Relaxed structures from a DFT study of N on C's site at the C core of the basal 30° Shockley partial in SiC (P63mc)

They can include metastable forms and reference structures, such as a clean host or a free molecule. Learned potentials proposed many of the starting structures, and made any amorphous part.

The defect in the dipole's cell (C447NSi448, net moment 1 μB), relaxed in r2SCAN:
896
Lattice="19.1785 -20.1684 -0.681 18.2296 20.1684 0.7312 0 0 12.3107" pbc="T T T"
Si 20.819 -2.2 0.131
C 15.371 -0.335 0.065
Si 11.809 0.263 0.066
C 17.268 -17.957 0.193
Si 20.835 -17.333 0.197
C 20.898 -5.353 0.241
Si 19.107 -4.73 0.227
C 19.053 -2.834 0.155
C 24.432 -2.8 0.184
Si 15.491 -2.225 0.187
Si 26.209 -2.137 0.196
C 15.551 -15.434 0.286
C 20.886 -15.441 0.251
Si 19.113 -14.809 0.261
C 19.14 -12.913 0.291
C 24.499 -12.924 0.315
Si 15.584 -12.287 0.324
Si 20.925 -12.289 0.292
C 15.592 -10.402 0.324
C 20.932 -10.397 0.302
Si 17.369 -9.771 0.302
Si 22.714 -9.762 0.324
C 17.361 -7.878 0.283
C 22.706 -7.86 0.317
Si 15.582 -7.26 0.298
Si 20.919 -7.244 0.283
C 15.561 -5.372 0.269
Si 13.78 -4.756 0.309
Si 24.474 -4.696 0.277
C 13.737 -2.854 0.266
C 13.805 -12.902 0.364
C 10.258 -10.389 0.427
C 26.288 -10.403 0.384
Si 12.036 -9.771 0.375
C 12.034 -7.888 0.356
Si 10.255 -7.276 0.415
Si 26.285 -7.212 0.392
C 10.253 -5.4 0.423
C 26.281 -5.299 0.358
Si 10.234 -2.315 0.429
C 10.237 -0.504 0.365
Si 28.071 -9.769 0.451
C 28.067 -7.856 0.477
Si 8.476 -4.782 0.506
Si 29.895 -4.699 0.544
C 31.673 -5.351 0.597
C 8.478 -2.911 0.562
C 29.939 -2.802 0.604
C 3.223 -2.842 0.669
Si 5.005 -2.218 0.655
Si 31.753 -2.192 0.691
C 5.085 -0.324 0.749
Si 8.642 0.263 0.725
C 31.879 -0.297 0.838
Si 3.332 0.312 0.777
Si 35.42 0.321 0.84
Si 30.142 0.344 0.911
C 3.426 2.203 0.876
Si 7.041 2.798 0.946
C 8.829 2.136 1.008
C 30.201 2.243 1.026
Si 33.739 2.845 0.962
C 7.084 4.693 1
Si 5.299 5.342 0.967
Si 7.111 7.86 1.041
Si 28.48 2.972 1.142
Si 10.694 5.292 1.122
Si 32.017 5.375 1.07
C 10.69 7.208 1.124
C 28.49 4.828 1.163
Si 26.71 5.422 1.24
C 26.708 7.299 1.232
Si 12.471 7.851 1.204
Si 28.488 7.906 1.172
C 12.464 9.752 1.215
Si 24.927 10.402 1.228
C 24.93 12.283 1.224
Si 12.472 12.922 1.248
C 24.998 2.253 1.314
Si 12.524 2.773 1.345
C 12.495 4.673 1.25
C 23.182 4.754 1.321
Si 16.076 5.346 1.322
Si 21.405 5.373 1.341
C 16.052 7.242 1.28
C 21.384 7.265 1.308
Si 17.828 7.875 1.302
Si 23.154 7.898 1.284
C 17.818 9.764 1.292
C 23.15 9.778 1.266
Si 14.248 10.388 1.261
Si 19.597 10.399 1.293
C 14.253 12.289 1.282
C 19.603 12.292 1.301
Si 17.828 12.915 1.309
Si 23.16 12.912 1.271
C 17.853 14.805 1.341
C 23.176 14.795 1.303
Si 16.081 15.438 1.34
Si 21.412 15.433 1.34
Si 25.073 0.353 1.436
C 14.345 2.184 1.42
C 19.705 2.215 1.424
Si 17.918 2.836 1.423
Si 23.224 2.866 1.37
C 17.865 4.724 1.354
C 16.132 17.334 1.402
Si 17.922 17.964 1.42
C 23.342 -0.297 1.524
Si 19.804 0.32 1.528
C 18.001 19.859 1.498
C 18.052 -0.322 1.564
Si 14.47 0.294 1.603
C 19.93 -17.958 1.722
Si 18.166 -17.329 1.74
C 16.394 -2.847 1.725
C 21.731 -2.822 1.692
Si 18.151 -2.211 1.681
Si 23.502 -2.181 1.687
C 12.714 -0.36 1.674
C 18.214 -15.439 1.794
Si 16.446 -14.805 1.824
Si 21.79 -14.813 1.799
C 21.817 -12.914 1.829
Si 18.251 -12.29 1.835
C 18.26 -10.401 1.839
Si 20.039 -9.768 1.838
C 14.698 -7.884 1.846
C 20.031 -7.871 1.824
Si 18.249 -7.253 1.815
C 18.226 -5.365 1.778
C 23.582 -5.334 1.818
Si 16.443 -4.741 1.79
Si 21.783 -4.718 1.774
C 27.206 -2.721 1.816
Si 12.835 -2.242 1.813
C 16.47 -12.912 1.854
Si 12.924 -12.274 1.914
Si 23.605 -12.293 1.852
C 12.928 -10.397 1.906
C 23.609 -10.395 1.869
Si 14.704 -9.773 1.867
Si 25.394 -9.76 1.914
C 25.388 -7.848 1.92
Si 12.918 -7.271 1.883
Si 23.598 -7.23 1.861
C 12.905 -5.389 1.867
Si 27.191 -4.654 1.903
Si 9.365 -9.772 1.974
C 9.364 -7.896 1.96
Si 7.589 -7.276 2.025
Si 28.966 -7.224 2.034
Si 11.124 -4.777 1.958
C 11.094 -2.884 1.986
C 7.596 -5.403 2.052
C 28.975 -5.318 2.051
Si 5.836 -4.749 2.111
Si 7.648 -2.252 2.139
Si 29.052 -2.159 2.144
Si 32.581 -4.723 2.16
C 5.867 -2.858 2.175
C 32.632 -2.825 2.229
Si 2.349 -2.207 2.219
Si 34.431 -2.201 2.268
C 7.754 -0.359 2.258
C 2.421 -0.312 2.295
Si 0.667 0.319 2.318
Si 5.993 0.293 2.305
Si 27.635 0.551 2.347
C 34.519 -0.306 2.367
Si 32.761 0.33 2.403
Si 4.337 2.825 2.435
C 29.273 -0.293 2.455
C 6.113 2.182 2.453
C 32.844 2.22 2.496
C 4.39 4.718 2.49
Si 9.772 2.73 2.623
Si 31.092 2.862 2.566
C 9.79 4.648 2.629
C 31.124 4.751 2.615
Si 7.998 5.311 2.562
C 8.007 7.223 2.586
C 27.619 2.369 2.705
Si 29.37 5.419 2.694
C 29.376 7.297 2.703
Si 9.792 7.848 2.653
C 9.787 9.754 2.679
Si 11.569 10.392 2.745
Si 25.851 2.919 2.824
C 25.827 4.792 2.797
Si 13.393 5.324 2.793
Si 24.054 5.398 2.844
C 13.374 7.227 2.756
C 18.721 7.255 2.848
C 24.043 7.283 2.821
Si 15.153 7.864 2.807
Si 20.494 7.885 2.845
Si 25.818 7.905 2.777
C 15.144 9.757 2.805
C 20.486 9.771 2.83
C 25.816 9.779 2.759
Si 16.925 10.394 2.828
Si 22.263 10.404 2.81
C 11.569 12.3 2.772
C 16.932 12.29 2.843
C 22.268 12.292 2.813
Si 15.153 12.915 2.831
Si 20.496 12.916 2.841
C 11.604 2.128 2.882
C 22.356 2.23 2.928
Si 15.243 2.824 2.946
Si 20.578 2.848 2.949
C 15.191 4.712 2.862
C 20.527 4.736 2.891
Si 18.746 5.361 2.886
C 15.178 14.807 2.863
C 20.517 14.802 2.872
Si 18.75 15.436 2.89
C 18.795 17.33 2.948
C 26.053 -0.247 2.989
Si 22.446 0.336 3.043
C 17.042 2.206 2.972
C 15.421 -0.336 3.128
C 20.699 -0.311 3.087
Si 17.16 0.311 3.086
C 19.052 -2.834 3.234
Si 20.816 -2.199 3.21
C 17.268 -17.956 3.27
Si 20.832 -17.331 3.275
C 20.885 -15.44 3.329
Si 19.112 -14.808 3.338
C 15.569 -5.379 3.345
C 20.897 -5.353 3.32
Si 19.107 -4.73 3.306
C 13.757 -2.873 3.331
C 24.448 -2.787 3.26
Si 15.5 -2.224 3.256
Si 26.236 -2.117 3.28
Si 11.785 0.243 3.263
C 15.552 -15.433 3.363
C 13.806 -12.903 3.442
C 19.14 -12.912 3.369
C 24.498 -12.922 3.393
Si 15.585 -12.289 3.401
Si 20.925 -12.289 3.37
C 15.593 -10.404 3.4
C 20.932 -10.397 3.38
Si 17.37 -9.773 3.379
Si 22.714 -9.763 3.402
C 12.035 -7.895 3.433
C 17.365 -7.88 3.36
C 22.706 -7.862 3.395
Si 15.586 -7.264 3.375
Si 20.919 -7.245 3.361
C 26.283 -5.299 3.434
Si 13.789 -4.763 3.384
Si 24.48 -4.689 3.355
C 10.256 -10.389 3.505
C 26.288 -10.403 3.462
Si 12.037 -9.776 3.452
Si 28.071 -9.768 3.528
Si 10.252 -7.293 3.489
Si 26.285 -7.211 3.468
C 10.247 -5.428 3.498
C 28.067 -7.856 3.554
Si 8.476 -4.792 3.59
Si 29.894 -4.7 3.626
Si 10.232 -2.327 3.602
C 31.672 -5.351 3.675
C 8.474 -2.919 3.655
C 3.215 -2.844 3.744
C 29.935 -2.803 3.694
Si 4.993 -2.219 3.73
Si 31.748 -2.187 3.775
C 5.061 -0.325 3.813
Si 3.316 0.314 3.846
C 31.859 -0.293 3.934
Si 8.58 0.259 3.866
Si 35.421 0.321 3.917
Si 30.102 0.352 4.006
C 3.421 2.205 3.953
Si 7.03 2.803 4.029
Si 33.739 2.846 4.039
Si 5.297 5.344 4.045
C 10.215 -0.512 4.15
C 8.809 2.138 4.093
C 30.204 2.241 4.11
C 7.08 4.696 4.079
Si 32.018 5.375 4.147
Si 7.11 7.861 4.119
Si 28.474 2.928 4.229
C 28.486 4.804 4.245
Si 10.698 5.297 4.197
C 10.691 7.212 4.2
C 12.502 4.685 4.323
Si 26.712 5.416 4.318
C 26.709 7.295 4.309
Si 12.472 7.852 4.28
Si 28.487 7.907 4.25
C 12.465 9.752 4.292
C 23.149 9.777 4.344
Si 14.249 10.389 4.338
Si 24.926 10.401 4.306
C 24.929 12.281 4.303
Si 12.472 12.922 4.326
Si 23.159 12.91 4.348
C 24.997 2.262 4.389
Si 12.537 2.791 4.411
Si 23.224 2.866 4.445
C 17.865 4.725 4.433
C 23.181 4.754 4.398
Si 16.077 5.349 4.4
Si 21.404 5.374 4.418
C 16.052 7.245 4.358
C 21.383 7.265 4.386
Si 17.828 7.876 4.38
Si 23.154 7.898 4.361
C 17.818 9.765 4.37
Si 19.597 10.399 4.37
C 14.253 12.29 4.36
C 19.604 12.292 4.379
Si 17.828 12.915 4.387
C 17.853 14.804 4.419
C 23.173 14.792 4.379
Si 16.081 15.438 4.418
Si 21.409 15.432 4.416
Si 25.112 0.37 4.497
C 14.36 2.189 4.486
C 19.707 2.216 4.504
Si 17.92 2.837 4.5
C 16.132 17.333 4.479
Si 17.922 17.964 4.497
C 18.053 -0.321 4.649
C 23.361 -0.288 4.585
Si 14.542 0.296 4.649
Si 19.804 0.321 4.611
C 18 19.859 4.576
C 12.851 -0.371 4.725
C 19.929 -17.959 4.801
Si 18.165 -17.329 4.819
C 16.393 -2.845 4.806
C 21.733 -2.819 4.768
Si 18.15 -2.209 4.76
Si 23.506 -2.173 4.76
C 18.214 -15.439 4.873
Si 16.445 -14.805 4.903
Si 21.788 -14.81 4.878
C 16.47 -12.912 4.933
C 21.816 -12.912 4.907
Si 18.251 -12.29 4.913
Si 23.605 -12.293 4.93
C 18.26 -10.401 4.918
C 23.61 -10.395 4.948
Si 14.708 -9.778 4.944
Si 20.039 -9.768 4.916
C 14.708 -7.895 4.924
C 20.031 -7.872 4.902
Si 18.249 -7.254 4.893
Si 23.598 -7.23 4.937
C 12.932 -5.423 4.942
C 18.227 -5.365 4.857
C 23.583 -5.334 4.893
Si 16.443 -4.74 4.868
Si 21.785 -4.716 4.851
C 27.197 -2.731 4.897
Si 12.876 -2.266 4.873
Si 12.924 -12.274 4.991
C 12.929 -10.397 4.984
Si 25.394 -9.76 4.992
C 9.363 -7.897 5.042
C 25.388 -7.847 4.997
Si 12.932 -7.289 4.96
Si 11.155 -4.843 5.019
Si 27.189 -4.658 4.982
C 11.172 -3.014 5.021
Si 9.364 -9.773 5.054
Si 7.588 -7.277 5.104
Si 28.965 -7.226 5.112
C 7.591 -5.405 5.131
C 28.973 -5.322 5.13
Si 5.829 -4.754 5.189
Si 32.583 -4.724 5.237
Si 7.603 -2.249 5.212
Si 29.022 -2.148 5.223
C 5.843 -2.868 5.251
C 32.637 -2.828 5.304
Si 2.349 -2.208 5.299
Si 34.434 -2.201 5.345
C 7.613 -0.358 5.322
C 2.423 -0.312 5.376
C 34.527 -0.306 5.442
Si 0.667 0.319 5.397
Si 5.923 0.301 5.383
C 29.161 -0.262 5.516
Si 32.774 0.331 5.472
C 6.097 2.189 5.531
Si 4.33 2.832 5.514
C 32.848 2.221 5.574
Si 31.096 2.864 5.641
C 4.386 4.722 5.568
Si 8.001 5.31 5.638
Si 9.795 2.736 5.689
C 9.797 4.652 5.703
C 31.126 4.752 5.692
C 8.008 7.222 5.663
Si 9.792 7.849 5.73
C 27.59 2.373 5.778
Si 29.371 5.422 5.764
C 13.375 7.23 5.835
C 29.377 7.298 5.778
C 9.787 9.755 5.757
C 25.815 9.778 5.837
Si 11.57 10.392 5.822
C 11.57 12.299 5.85
C 10.249 -0.52 5.911
C 11.642 2.154 5.944
Si 25.837 2.929 5.899
C 15.191 4.713 5.942
C 25.821 4.798 5.877
Si 13.395 5.329 5.871
Si 24.051 5.401 5.922
C 18.721 7.255 5.926
C 24.041 7.284 5.898
Si 15.154 7.865 5.886
Si 20.494 7.885 5.923
Si 25.817 7.905 5.854
C 15.144 9.758 5.883
C 20.486 9.77 5.908
Si 16.926 10.394 5.906
Si 22.263 10.404 5.888
C 16.932 12.29 5.921
C 22.268 12.292 5.891
Si 15.153 12.914 5.909
Si 20.496 12.916 5.919
C 15.179 14.806 5.941
C 25.947 -0.284 6.046
C 22.36 2.23 6.006
Si 15.243 2.825 6.019
Si 20.579 2.848 6.028
C 20.528 4.736 5.969
Si 18.746 5.361 5.965
C 20.517 14.802 5.951
Si 18.749 15.437 5.968
C 18.794 17.331 6.027
Si 22.457 0.336 6.114
Si 27.589 0.554 6.141
C 17.041 2.206 6.051
C 15.416 -0.331 6.224
C 20.706 -0.311 6.166
Si 11.876 0.266 6.174
Si 17.157 0.312 6.175
C 17.268 -17.956 6.349
C 19.053 -2.833 6.313
C 24.431 -2.8 6.339
Si 15.501 -2.22 6.339
Si 20.819 -2.199 6.288
Si 20.832 -17.331 6.354
C 15.551 -15.434 6.442
C 20.885 -15.44 6.406
Si 19.112 -14.808 6.417
C 19.14 -12.912 6.447
Si 20.925 -12.289 6.448
C 17.364 -7.88 6.439
Si 20.919 -7.244 6.439
C 15.568 -5.377 6.424
C 20.898 -5.353 6.397
Si 19.107 -4.729 6.383
Si 24.474 -4.696 6.433
C 13.756 -2.867 6.42
Si 26.208 -2.137 6.352
C 13.805 -12.903 6.52
C 24.501 -12.926 6.47
Si 15.585 -12.288 6.481
C 15.593 -10.404 6.48
C 20.932 -10.397 6.458
C 26.288 -10.403 6.54
Si 12.037 -9.775 6.531
Si 17.37 -9.773 6.457
Si 22.714 -9.762 6.479
C 12.035 -7.893 6.512
C 22.707 -7.861 6.473
Si 15.586 -7.263 6.453
Si 26.285 -7.212 6.547
C 26.281 -5.299 6.514
Si 13.789 -4.76 6.462
Si 10.258 -2.327 6.496
C 10.257 -10.39 6.584
Si 28.071 -9.768 6.606
C 28.067 -7.856 6.632
Si 10.252 -7.29 6.572
C 10.25 -5.424 6.574
Si 8.482 -4.783 6.657
Si 29.895 -4.699 6.699
C 8.49 -2.905 6.701
C 31.673 -5.351 6.752
C 3.215 -2.845 6.825
C 29.94 -2.801 6.759
Si 4.993 -2.219 6.812
Si 31.753 -2.192 6.846
Si 8.665 0.236 6.783
C 5.053 -0.326 6.908
Si 3.314 0.314 6.936
C 31.879 -0.297 6.993
Si 35.419 0.321 6.996
C 3.42 2.205 7.033
Si 30.142 0.344 7.066
Si 7.048 2.784 7.099
Si 33.738 2.846 7.118
Si 5.302 5.338 7.122
C 8.849 2.112 7.151
C 30.201 2.243 7.181
C 7.09 4.685 7.153
Si 32.017 5.375 7.225
Si 7.111 7.86 7.197
Si 28.48 2.972 7.297
C 28.49 4.828 7.319
Si 10.697 5.298 7.275
C 10.69 7.213 7.278
Si 28.487 7.905 7.329
C 12.502 4.692 7.403
Si 26.71 5.421 7.396
C 16.051 7.243 7.438
C 26.708 7.298 7.387
Si 12.472 7.853 7.358
Si 23.154 7.898 7.44
C 12.465 9.753 7.37
C 17.818 9.764 7.448
C 23.149 9.777 7.422
Si 14.249 10.389 7.416
Si 19.597 10.399 7.448
Si 24.927 10.401 7.385
C 14.253 12.29 7.437
C 24.929 12.282 7.382
Si 12.473 12.922 7.403
Si 23.159 12.91 7.428
C 24.998 2.253 7.47
Si 12.538 2.802 7.483
Si 23.223 2.866 7.526
C 17.864 4.725 7.512
C 23.182 4.753 7.477
Si 16.076 5.347 7.48
Si 21.404 5.373 7.497
C 21.384 7.265 7.464
Si 17.828 7.875 7.458
C 19.603 12.292 7.457
Si 17.828 12.915 7.465
C 17.852 14.804 7.497
C 23.173 14.791 7.46
Si 16.081 15.438 7.496
Si 21.409 15.432 7.496
Si 25.073 0.353 7.592
C 14.351 2.192 7.563
C 19.705 2.215 7.582
Si 17.918 2.837 7.579
C 16.131 17.334 7.558
Si 17.921 17.964 7.576
C 18.051 -0.321 7.732
C 23.342 -0.297 7.681
Si 14.482 0.301 7.723
Si 19.804 0.321 7.691
C 17.999 19.859 7.656
C 21.73 -2.822 7.849
Si 18.15 -2.21 7.84
Si 23.502 -2.181 7.844
C 12.734 -0.352 7.803
C 19.929 -17.959 7.879
Si 18.166 -17.329 7.897
C 18.226 -5.364 7.935
Si 16.442 -4.739 7.946
Si 21.783 -4.718 7.93
C 16.392 -2.844 7.887
Si 12.836 -2.241 7.94
C 18.214 -15.439 7.95
Si 16.446 -14.805 7.98
Si 21.791 -14.814 7.954
C 16.47 -12.912 8.011
C 21.818 -12.915 7.985
Si 18.251 -12.289 7.991
Si 23.606 -12.294 8.007
C 18.26 -10.401 7.996
C 23.61 -10.396 8.025
Si 14.704 -9.772 8.022
Si 20.039 -9.768 7.994
C 14.699 -7.883 8.001
C 20.031 -7.871 7.98
Si 12.92 -7.269 8.038
Si 18.248 -7.253 7.971
Si 23.598 -7.23 8.016
C 12.908 -5.386 8.02
C 23.582 -5.334 7.974
C 27.207 -2.721 7.971
Si 12.924 -12.274 8.07
C 12.928 -10.396 8.063
Si 9.365 -9.771 8.133
Si 25.394 -9.76 8.069
C 9.364 -7.894 8.121
C 25.388 -7.848 8.075
Si 11.128 -4.773 8.085
Si 27.191 -4.654 8.059
C 11.101 -2.884 8.073
Si 7.59 -7.272 8.181
Si 28.966 -7.224 8.189
C 7.599 -5.397 8.206
C 28.976 -5.318 8.206
Si 5.838 -4.747 8.264
Si 32.581 -4.723 8.316
C 5.87 -2.858 8.323
Si 7.653 -2.245 8.279
Si 29.052 -2.159 8.3
C 32.631 -2.825 8.384
Si 2.349 -2.208 8.377
Si 34.431 -2.201 8.424
C 7.761 -0.359 8.357
Si 6.003 0.289 8.435
C 2.42 -0.313 8.459
C 34.519 -0.306 8.524
Si 0.667 0.319 8.477
Si 27.635 0.55 8.503
C 29.273 -0.293 8.61
Si 32.761 0.33 8.559
C 6.118 2.179 8.604
Si 4.342 2.822 8.589
C 4.392 4.716 8.645
C 32.844 2.22 8.652
Si 31.092 2.862 8.722
Si 8.001 5.308 8.715
C 8.008 7.221 8.741
Si 9.782 2.727 8.768
C 9.794 4.647 8.779
C 31.124 4.751 8.77
Si 29.37 5.42 8.85
Si 9.792 7.848 8.808
C 9.787 9.754 8.835
C 27.619 2.369 8.86
C 13.375 7.23 8.914
C 29.376 7.297 8.859
Si 25.818 7.905 8.933
C 25.816 9.779 8.915
Si 11.569 10.391 8.9
C 11.57 12.299 8.927
C 11.633 2.165 9.022
Si 25.852 2.919 8.98
C 15.188 4.707 9.022
C 20.527 4.736 9.047
C 25.827 4.792 8.953
Si 13.394 5.33 8.95
Si 18.746 5.361 9.043
Si 24.054 5.398 8.999
C 18.721 7.254 9.004
C 24.043 7.283 8.976
Si 15.154 7.865 8.964
Si 20.494 7.885 9.001
C 15.144 9.758 8.961
C 20.486 9.771 8.985
Si 16.926 10.394 8.984
Si 22.263 10.404 8.966
C 16.932 12.29 8.999
C 22.268 12.292 8.969
Si 15.153 12.915 8.987
Si 20.496 12.916 8.997
C 15.178 14.807 9.019
C 20.517 14.802 9.03
Si 18.75 15.436 9.046
C 26.054 -0.247 9.145
C 17.033 2.204 9.129
C 22.356 2.23 9.084
Si 15.235 2.817 9.097
Si 20.577 2.848 9.106
C 18.795 17.33 9.105
C 20.698 -0.312 9.246
Si 17.14 0.311 9.249
Si 22.446 0.336 9.2
C 15.376 -0.335 9.295
Si 11.764 0.297 9.255
C 17.268 -17.956 9.426
Si 20.836 -17.334 9.43
C 19.051 -2.834 9.392
C 24.449 -2.787 9.416
Si 15.491 -2.224 9.413
Si 20.816 -2.199 9.367
Si 26.237 -2.117 9.435
C 15.552 -15.434 9.519
C 20.887 -15.442 9.483
Si 19.113 -14.809 9.494
C 19.141 -12.913 9.524
C 24.5 -12.924 9.548
Si 20.925 -12.29 9.525
C 20.932 -10.398 9.536
Si 17.369 -9.771 9.535
C 17.361 -7.876 9.516
Si 15.581 -7.258 9.53
Si 20.919 -7.244 9.517
C 15.56 -5.368 9.501
C 20.896 -5.353 9.476
Si 13.778 -4.751 9.541
Si 19.106 -4.729 9.462
Si 24.48 -4.69 9.51
C 13.731 -2.84 9.495
C 13.806 -12.902 9.598
Si 15.585 -12.287 9.557
C 15.592 -10.402 9.556
C 26.288 -10.404 9.618
Si 12.037 -9.771 9.608
Si 22.714 -9.763 9.557
C 12.034 -7.887 9.589
C 22.706 -7.862 9.55
Si 10.255 -7.275 9.645
Si 26.286 -7.212 9.624
C 10.255 -5.399 9.649
C 26.283 -5.299 9.59
C 10.257 -10.387 9.662
Si 28.071 -9.769 9.683
C 28.067 -7.856 9.709
Si 8.481 -4.775 9.74
Si 10.243 -2.285 9.666
C 10.264 -0.481 9.712
C 31.672 -5.351 9.831
Si 29.894 -4.7 9.781
C 8.488 -2.902 9.797
C 29.935 -2.803 9.849
C 3.224 -2.842 9.899
Si 5.007 -2.219 9.883
Si 31.748 -2.187 9.931
C 5.091 -0.325 9.965
Si 3.335 0.312 10.002
Si 8.657 0.254 9.967
C 31.859 -0.293 10.089
Si 35.422 0.321 10.073
C 3.428 2.203 10.108
Si 30.102 0.353 10.161
C 8.827 2.135 10.239
Si 7.043 2.795 10.179
Si 33.739 2.846 10.195
C 7.085 4.691 10.232
Si 5.301 5.341 10.2
C 30.204 2.241 10.265
Si 32.018 5.375 10.303
Si 7.111 7.859 10.274
Si 28.474 2.928 10.384
C 28.486 4.804 10.4
Si 10.695 5.294 10.353
C 10.69 7.209 10.356
Si 12.472 7.851 10.437
Si 28.487 7.909 10.406
C 12.465 9.752 10.448
C 24.998 2.262 10.544
C 12.501 4.687 10.482
Si 26.712 5.417 10.474
C 16.051 7.242 10.515
C 21.384 7.265 10.541
C 26.71 7.296 10.465
Si 17.827 7.875 10.536
Si 23.154 7.899 10.517
C 17.818 9.764 10.525
C 23.15 9.778 10.499
Si 14.248 10.389 10.494
Si 19.597 10.399 10.526
Si 24.927 10.403 10.461
C 14.253 12.29 10.515
C 19.603 12.292 10.535
C 24.93 12.284 10.458
Si 12.472 12.922 10.481
Si 17.828 12.915 10.543
Si 23.16 12.912 10.504
C 23.177 14.795 10.534
C 14.335 2.166 10.646
Si 12.53 2.8 10.567
Si 23.224 2.867 10.601
C 17.863 4.723 10.589
C 23.182 4.754 10.553
Si 16.075 5.346 10.558
Si 21.405 5.374 10.573
C 17.853 14.804 10.575
Si 16.082 15.438 10.573
Si 21.413 15.434 10.572
C 16.132 17.333 10.635
C 23.363 -0.288 10.74
Si 25.113 0.37 10.652
C 19.702 2.215 10.66
Si 17.914 2.835 10.657
Si 17.923 17.964 10.654
C 18.001 19.859 10.734
C 18.039 -0.322 10.806
Si 14.499 0.288 10.818
Si 19.797 0.32 10.766
C 21.735 -2.82 10.923
Si 18.145 -2.211 10.917
Si 23.507 -2.174 10.915
N 12.808 -0.377 10.919
C 19.932 -17.96 10.956
Si 18.167 -17.33 10.974
C 18.215 -15.439 11.028
Si 21.79 -14.813 11.032
Si 18.246 -7.252 11.049
C 18.222 -5.363 11.012
C 23.583 -5.334 11.048
Si 16.438 -4.738 11.025
Si 21.785 -4.717 11.006
C 16.383 -2.843 10.963
Si 12.851 -2.264 11.041
Si 16.446 -14.805 11.058
C 16.47 -12.911 11.088
C 21.817 -12.914 11.062
Si 12.924 -12.272 11.146
Si 18.251 -12.289 11.068
Si 23.606 -12.293 11.085
C 12.928 -10.394 11.139
C 18.259 -10.4 11.073
C 23.61 -10.395 11.102
Si 14.705 -9.773 11.1
Si 20.038 -9.768 11.071
Si 25.394 -9.76 11.147
C 14.701 -7.885 11.079
C 20.029 -7.871 11.057
Si 12.924 -7.275 11.116
Si 23.599 -7.23 11.092
C 12.916 -5.398 11.099
Si 27.189 -4.658 11.137
C 27.198 -2.731 11.052
Si 9.367 -9.766 11.209
C 9.367 -7.886 11.196
C 25.389 -7.847 11.153
Si 11.143 -4.791 11.175
C 11.134 -2.923 11.182
Si 7.59 -7.271 11.258
Si 28.965 -7.226 11.267
C 7.596 -5.399 11.283
C 28.973 -5.322 11.285
Si 5.836 -4.748 11.343
Si 32.583 -4.724 11.393
C 5.862 -2.86 11.404
Si 7.635 -2.24 11.364
Si 29.022 -2.148 11.378
C 32.636 -2.828 11.46
Si 2.356 -2.207 11.453
Si 34.433 -2.201 11.5
C 2.436 -0.312 11.531
C 7.7 -0.35 11.472
Si 5.976 0.298 11.53
C 34.526 -0.306 11.598
Si 0.675 0.318 11.552
Si 32.773 0.331 11.627
C 29.161 -0.262 11.671
C 6.11 2.187 11.685
C 32.847 2.221 11.729
Si 4.338 2.827 11.668
C 4.389 4.719 11.723
Si 9.783 2.724 11.842
Si 31.096 2.864 11.796
C 31.126 4.752 11.847
Si 8.001 5.307 11.794
C 8.008 7.221 11.819
C 27.59 2.373 11.933
C 9.796 4.644 11.86
Si 29.371 5.422 11.919
C 29.377 7.298 11.933
Si 9.792 7.847 11.886
C 9.787 9.754 11.912
C 25.822 4.799 12.032
Si 13.39 5.323 12.032
C 13.373 7.226 11.993
Si 15.153 7.864 12.042
Si 25.818 7.907 12.009
C 15.143 9.756 12.039
C 25.817 9.782 11.992
Si 11.569 10.391 11.978
Si 22.263 10.405 12.043
C 11.569 12.299 12.005
C 22.269 12.293 12.046
C 11.638 2.13 12.086
Si 25.837 2.93 12.054
C 15.186 4.704 12.096
C 20.528 4.736 12.124
Si 18.747 5.361 12.119
Si 24.051 5.402 12.077
C 18.722 7.254 12.081
C 24.042 7.286 12.053
Si 20.494 7.885 12.078
C 20.486 9.771 12.063
Si 16.925 10.393 12.062
C 16.932 12.29 12.076
Si 15.153 12.914 12.064
Si 20.496 12.917 12.074
C 15.179 14.806 12.096
C 20.519 14.803 12.106
Si 18.751 15.437 12.123
C 25.947 -0.285 12.201
C 17.03 2.203 12.207
C 22.359 2.23 12.161
Si 15.231 2.816 12.184
Si 20.579 2.847 12.182
C 18.799 17.332 12.182
C 20.707 -0.312 12.317
Si 17.137 0.31 12.328
Si 22.458 0.336 12.267
Si 27.589 0.554 12.297
